Relaxed point defects in InPbTe2 (R-3m)

Each is one defect in a periodic cell, named by the atoms that it adds and removes. Nearby atoms may have rearranged, and its site needn't be the most stable one. Unless it was free, the lattice is the bulk crystal's, which may come from another functional.

One interstitial H atom (HIn8Pb8Te16), relaxed in r2SCAN+rVV10 with the lattice free:
33
Lattice="-4.4448 -7.7102 0.0253 -8.8895 0 0 22.2238 12.8981 -14.9973" pbc="T T T"
In 13.345 5.21 -14.962
In 11.135 9.043 -14.967
In 15.556 9.043 -14.967
In 8.901 5.224 -14.943
Te 13.345 10.405 -13.282
Te 11.123 6.494 -13.177
Te 15.568 6.494 -13.177
Te 17.79 10.322 -13.209
Pb 8.901 7.768 -11.257
Pb 13.345 7.917 -11.269
Pb 6.684 3.886 -11.22
Pb 11.118 3.886 -11.22
Te 4.456 5.379 -9.472
Te 2.224 1.333 -9.214
Te 6.688 1.333 -9.214
Te 8.901 5.164 -9.25
H 4.456 3.826 -8.286
In 0.011 2.611 -7.471
In 2.268 6.403 -7.5
In 6.644 6.403 -7.5
In 4.456 2.306 -7.242
Te 0.011 0.043 -5.728
Te 2.212 3.854 -5.693
Te 6.7 3.854 -5.693
Te 4.456 -0.068 -5.645
Pb -4.434 -2.661 -3.656
Pb 0.011 -2.535 -3.683
Pb -2.193 1.278 -3.712
Pb 2.216 1.278 -3.712
Te -8.878 -5.11 -1.79
Te -6.663 -1.274 -1.76
Te -2.204 -1.274 -1.76
Te -4.434 -5.154 -1.728
